Relaxed point defects in Ca3MoO6 (R-3)

Each is one defect in a periodic cell, named by the atoms that it adds and removes. Nearby atoms may have rearranged, and its site needn't be the most stable one. Unless it was free, the lattice is the bulk crystal's, which may come from another functional.

One interstitial He atom (Ca6HeMo2O12), relaxed in r2SCAN with the lattice free:
21
Lattice="4.6851 2.7034 3.6495 -4.6976 2.7063 3.6633 -0.0037 -5.4024 3.6511" pbc="T T T"
O 1.567 -0.227 4.312
O -0.999 -1.282 4.357
O -0.607 1.522 4.368
O 0.961 -4.162 4.707
O -4.091 1.284 4.724
O 3.16 2.911 4.716
Ca 2.353 -2.35 4.97
Ca -3.199 -0.85 5.006
Ca 0.885 3.229 4.979
Mo 0.011 0.004 5.403
Ca -0.861 -3.214 5.825
Ca 3.243 0.871 5.838
Ca -2.366 2.378 5.794
O -3.143 -2.908 6.104
O 4.111 -1.247 6.11
O -0.951 4.211 6.076
O 1.039 1.255 6.449
O 0.623 -1.499 6.455
O -1.605 0.22 6.451
He -0.767 2.264 7.491
Mo -0.007 0.014 10.881
